Relaxed structures: Li2RaGeSe4

Biaxial strain was applied to Li2RaGeSe4 in the (001) plane. Positive strain is tensile. Indices refer to the conventional cell of the ordered crystal (I-42m). The atoms and the rest of the lattice relaxed, so that the only stress is the imposed one.

Li2RaGeSe4 (I-42m), relaxed in r2SCAN+D3(BJ)-ATM (our DFT code):
{"group": "I-42m", "cell": {"a": 7.031, "c": 8.563}, "sites": [["Ge", "2b", 0, 0, 0.5], ["Li", "4d", 0, 0.5, 0.25], ["Ra", "2a", 0, 0, 0], ["Se", "8i", 0.1928, 0.1928, 0.3396]]}

Li2RaGeSe4 (I-42m), relaxed in B3PW91 (VASP):
{"group": "I-42m", "cell": {"a": 7.063, "c": 8.69}, "sites": [["Ge", "2b", 0, 0, 0.5], ["Li", "4d", 0, 0.5, 0.25], ["Ra", "2a", 0, 0, 0], ["Se", "8i", 0.1916, 0.1916, 0.3401]]}

Li2RaGeSe4 (I-42m), -1.6% biaxial strain in the (001) plane, relaxed in HSE06 (our DFT code):
{"group": "I-42m", "cell": {"a": 6.924, "c": 8.824}, "sites": [["Ge", "2b", 0, 0, 0.5], ["Li", "4d", 0, 0.5, 0.25], ["Ra", "2a", 0, 0, 0], ["Se", "8i", 0.1926, 0.1926, 0.3403]]}

Li2RaGeSe4 (I-42m), -1.6% biaxial strain in the (001) plane, relaxed in PBEsol (our DFT code):
{"group": "I-42m", "cell": {"a": 6.894, "c": 8.618}, "sites": [["Ge", "2b", 0, 0, 0.5], ["Li", "4d", 0, 0.5, 0.25], ["Ra", "2a", 0, 0, 0], ["Se", "8i", 0.1947, 0.1947, 0.3372]]}

Li2RaGeSe4 (I-42m), -1.6% biaxial strain in the (001) plane, relaxed in r2SCAN (our DFT code):
{"group": "I-42m", "cell": {"a": 6.95, "c": 8.795}, "sites": [["Ge", "2b", 0, 0, 0.5], ["Li", "4d", 0, 0.5, 0.25], ["Ra", "2a", 0, 0, 0], ["Se", "8i", 0.1927, 0.1927, 0.3406]]}

Li2RaGeSe4 (I-42m), -1.6% biaxial strain in the (001) plane, relaxed in r2SCAN+D3(BJ)-ATM (our DFT code):
{"group": "I-42m", "cell": {"a": 6.918, "c": 8.718}, "sites": [["Ge", "2b", 0, 0, 0.5], ["Li", "4d", 0, 0.5, 0.25], ["Ra", "2a", 0, 0, 0], ["Se", "8i", 0.1934, 0.1934, 0.3398]]}

Li2RaGeSe4 (I-42m), -1.6% biaxial strain in the (001) plane, relaxed in B3PW91 (VASP):
{"group": "I-42m", "cell": {"a": 6.948, "c": 8.854}, "sites": [["Ge", "2b", 0, 0, 0.5], ["Li", "4d", 0, 0.5, 0.25], ["Ra", "2a", 0, 0, 0], ["Se", "8i", 0.1925, 0.1925, 0.3407]]}

Li2RaGeSe4 (I-42m), -0.8% biaxial strain in the (001) plane, relaxed in HSE06 (our DFT code):
{"group": "I-42m", "cell": {"a": 6.98, "c": 8.74}, "sites": [["Ge", "2b", 0, 0, 0.5], ["Li", "4d", 0, 0.5, 0.25], ["Ra", "2a", 0, 0, 0], ["Se", "8i", 0.1922, 0.1922, 0.3401]]}

Li2RaGeSe4 (I-42m), -0.8% biaxial strain in the (001) plane, relaxed in PBEsol (our DFT code):
{"group": "I-42m", "cell": {"a": 6.95, "c": 8.535}, "sites": [["Ge", "2b", 0, 0, 0.5], ["Li", "4d", 0, 0.5, 0.25], ["Ra", "2a", 0, 0, 0], ["Se", "8i", 0.1944, 0.1944, 0.3371]]}

Li2RaGeSe4 (I-42m), -0.8% biaxial strain in the (001) plane, relaxed in r2SCAN (our DFT code):
{"group": "I-42m", "cell": {"a": 7.006, "c": 8.714}, "sites": [["Ge", "2b", 0, 0, 0.5], ["Li", "4d", 0, 0.5, 0.25], ["Ra", "2a", 0, 0, 0], ["Se", "8i", 0.1924, 0.1924, 0.3404]]}

Li2RaGeSe4 (I-42m), -0.8% biaxial strain in the (001) plane, relaxed in r2SCAN+D3(BJ)-ATM (our DFT code):
{"group": "I-42m", "cell": {"a": 6.974, "c": 8.638}, "sites": [["Ge", "2b", 0, 0, 0.5], ["Li", "4d", 0, 0.5, 0.25], ["Ra", "2a", 0, 0, 0], ["Se", "8i", 0.1931, 0.1931, 0.3397]]}

Li2RaGeSe4 (I-42m), -0.8% biaxial strain in the (001) plane, relaxed in B3PW91 (VASP):
{"group": "I-42m", "cell": {"a": 7.005, "c": 8.77}, "sites": [["Ge", "2b", 0, 0, 0.5], ["Li", "4d", 0, 0.5, 0.25], ["Ra", "2a", 0, 0, 0], ["Se", "8i", 0.1921, 0.1921, 0.3404]]}

Li2RaGeSe4 (I-42m), +0.8% biaxial strain in the (001) plane, relaxed in HSE06 (our DFT code):
{"group": "I-42m", "cell": {"a": 7.093, "c": 8.592}, "sites": [["Ge", "2b", 0, 0, 0.5], ["Li", "4d", 0, 0.5, 0.25], ["Ra", "2a", 0, 0, 0], ["Se", "8i", 0.1914, 0.1914, 0.3396]]}

Li2RaGeSe4 (I-42m), +0.8% biaxial strain in the (001) plane, relaxed in PBEsol (our DFT code):
{"group": "I-42m", "cell": {"a": 7.062, "c": 8.391}, "sites": [["Ge", "2b", 0, 0, 0.5], ["Li", "4d", 0, 0.5, 0.25], ["Ra", "2a", 0, 0, 0], ["Se", "8i", 0.1937, 0.1937, 0.3369]]}

Li2RaGeSe4 (I-42m), +0.8% biaxial strain in the (001) plane, relaxed in r2SCAN (our DFT code):
{"group": "I-42m", "cell": {"a": 7.119, "c": 8.57}, "sites": [["Ge", "2b", 0, 0, 0.5], ["Li", "4d", 0, 0.5, 0.25], ["Ra", "2a", 0, 0, 0], ["Se", "8i", 0.1916, 0.1916, 0.3401]]}

Li2RaGeSe4 (I-42m), +0.8% biaxial strain in the (001) plane, relaxed in r2SCAN+D3(BJ)-ATM (our DFT code):
{"group": "I-42m", "cell": {"a": 7.087, "c": 8.496}, "sites": [["Ge", "2b", 0, 0, 0.5], ["Li", "4d", 0, 0.5, 0.25], ["Ra", "2a", 0, 0, 0], ["Se", "8i", 0.1924, 0.1924, 0.3395]]}

Li2RaGeSe4 (I-42m), +0.8% biaxial strain in the (001) plane, relaxed in B3PW91 (VASP):
{"group": "I-42m", "cell": {"a": 7.118, "c": 8.62}, "sites": [["Ge", "2b", 0, 0, 0.5], ["Li", "4d", 0, 0.5, 0.25], ["Ra", "2a", 0, 0, 0], ["Se", "8i", 0.1912, 0.1912, 0.3399]]}

Li2RaGeSe4 (I-42m), +1.6% biaxial strain in the (001) plane, relaxed in HSE06 (our DFT code):
{"group": "I-42m", "cell": {"a": 7.149, "c": 8.527}, "sites": [["Ge", "2b", 0, 0, 0.5], ["Li", "4d", 0, 0.5, 0.25], ["Ra", "2a", 0, 0, 0], ["Se", "8i", 0.1909, 0.1909, 0.3394]]}

Li2RaGeSe4 (I-42m), +1.6% biaxial strain in the (001) plane, relaxed in PBEsol (our DFT code):
{"group": "I-42m", "cell": {"a": 7.118, "c": 8.33}, "sites": [["Ge", "2b", 0, 0, 0.5], ["Li", "4d", 0, 0.5, 0.25], ["Ra", "2a", 0, 0, 0], ["Se", "8i", 0.1932, 0.1932, 0.3368]]}

Li2RaGeSe4 (I-42m), +1.6% biaxial strain in the (001) plane, relaxed in r2SCAN (our DFT code):
{"group": "I-42m", "cell": {"a": 7.176, "c": 8.507}, "sites": [["Ge", "2b", 0, 0, 0.5], ["Li", "4d", 0, 0.5, 0.25], ["Ra", "2a", 0, 0, 0], ["Se", "8i", 0.1911, 0.1911, 0.3399]]}

Li2RaGeSe4 (I-42m), +1.6% biaxial strain in the (001) plane, relaxed in r2SCAN+D3(BJ)-ATM (our DFT code):
{"group": "I-42m", "cell": {"a": 7.143, "c": 8.434}, "sites": [["Ge", "2b", 0, 0, 0.5], ["Li", "4d", 0, 0.5, 0.25], ["Ra", "2a", 0, 0, 0], ["Se", "8i", 0.1919, 0.1919, 0.3394]]}

Li2RaGeSe4 (I-42m), +1.6% biaxial strain in the (001) plane, relaxed in B3PW91 (VASP):
{"group": "I-42m", "cell": {"a": 7.174, "c": 8.556}, "sites": [["Ge", "2b", 0, 0, 0.5], ["Li", "4d", 0, 0.5, 0.25], ["Ra", "2a", 0, 0, 0], ["Se", "8i", 0.1906, 0.1906, 0.3396]]}

Li2RaGeSe4 (I-42m), +1.6% biaxial strain in the (001) plane, other dimensions held, relaxed in HSE06 (our DFT code):
{"group": "I-42m", "cell": {"a": 7.149, "c": 8.663}, "sites": [["Ge", "2b", 0, 0, 0.5], ["Li", "4d", 0, 0.5, 0.25], ["Ra", "2a", 0, 0, 0], ["Se", "8i", 0.1902, 0.1902, 0.3403]]}

Li2RaGeSe4 (I-42m), +1.6% biaxial strain in the (001) plane, other dimensions held, relaxed in PBEsol (our DFT code):
{"group": "I-42m", "cell": {"a": 7.118, "c": 8.459}, "sites": [["Ge", "2b", 0, 0, 0.5], ["Li", "4d", 0, 0.5, 0.25], ["Ra", "2a", 0, 0, 0], ["Se", "8i", 0.1926, 0.1926, 0.3376]]}

Li2RaGeSe4 (I-42m), +1.6% biaxial strain in the (001) plane, other dimensions held, relaxed in r2SCAN (our DFT code):
{"group": "I-42m", "cell": {"a": 7.176, "c": 8.639}, "sites": [["Ge", "2b", 0, 0, 0.5], ["Li", "4d", 0, 0.5, 0.25], ["Ra", "2a", 0, 0, 0], ["Se", "8i", 0.1904, 0.1904, 0.3407]]}

Li2RaGeSe4 (I-42m), +1.6% biaxial strain in the (001) plane, other dimensions held, relaxed in r2SCAN+D3(BJ)-ATM (our DFT code):
{"group": "I-42m", "cell": {"a": 7.143, "c": 8.564}, "sites": [["Ge", "2b", 0, 0, 0.5], ["Li", "4d", 0, 0.5, 0.25], ["Ra", "2a", 0, 0, 0], ["Se", "8i", 0.1913, 0.1913, 0.3401]]}

Li2RaGeSe4 (I-42m), +1.6% biaxial strain in the (001) plane, other dimensions held, relaxed in B3PW91 (VASP):
{"group": "I-42m", "cell": {"a": 7.174, "c": 8.697}, "sites": [["Ge", "2b", 0, 0, 0.5], ["Li", "4d", 0, 0.5, 0.25], ["Ra", "2a", 0, 0, 0], ["Se", "8i", 0.19, 0.19, 0.3406]]}
